Relaxed crystal structures

TaCoAs (Pnma), relaxed in PBE:
{"group": "Pnma", "cell": {"a": 6.275, "b": 3.743, "c": 7.161}, "sites": [["Ta", "4c", 0.0217, 0.25, 0.6705], ["Co", "4c", 0.157, 0.25, 0.068], ["As", "4c", 0.7833, 0.25, 0.1204]]}

Ta3WC2As2 (P3m1), relaxed in r2SCAN:
{"group": "P3m1", "cell": {"a": 3.327, "c": 11.707}, "sites": [["C", "1a", 0, 0, 0], ["Ta", "1b", "1/3", "2/3", 0.0954], ["As", "1c", "2/3", "1/3", 0.2526], ["Ta", "1b", "1/3", "2/3", 0.4098], ["C", "1a", 0, 0, 0.5051], ["Ta", "1c", "2/3", "1/3", 0.5997], ["As", "1b", "1/3", "2/3", 0.7582], ["W", "1c", "2/3", "1/3", 0.9152]]}

TaFeAs (Pnma), no spin, relaxed in r2SCAN:
{"group": "Pnma", "cell": {"a": 6.257, "b": 3.723, "c": 7.038}, "sites": [["Ta", "4c", 0.0196, 0.25, 0.6793], ["Fe", "4c", 0.1411, 0.25, 0.0638], ["As", "4c", 0.7741, 0.25, 0.1192]]}

Ta2CAs (P63/mmc), relaxed in r2SCAN:
{"group": "P6_3/mmc", "cell": {"a": 3.309, "c": 23.85}, "sites": [["Ta", "2a", 0, 0, 0], ["C", "4f", "1/3", "2/3", 0.0535], ["Ta", "4f", "1/3", "2/3", 0.5982], ["As", "4e", 0, 0, 0.1769], ["Ta", "2d", "1/3", "2/3", 0.75]]}

Ta4CAs2N (P-3m1), relaxed in r2SCAN:
{"group": "P-3m1", "cell": {"a": 3.346, "c": 11.679}, "sites": [["C", "1a", 0, 0, 0], ["N", "1b", 0, 0, 0.5], ["Ta", "2d", "1/3", "2/3", 0.0938], ["Ta", "2d", "1/3", "2/3", 0.4099], ["As", "2d", "1/3", "2/3", 0.7474]]}

Ta5Ni4As4 (I4/m), relaxed in r2SCAN:
{"group": "I4/m", "cell": {"a": 10.121, "c": 3.64}, "sites": [["Ta", "2a", 0, 0, 0], ["Ta", "8h", 0.3059, 0.3703, 0], ["As", "8h", 0.0572, 0.2588, 0], ["Ni", "8h", 0.1085, 0.5851, 0]]}
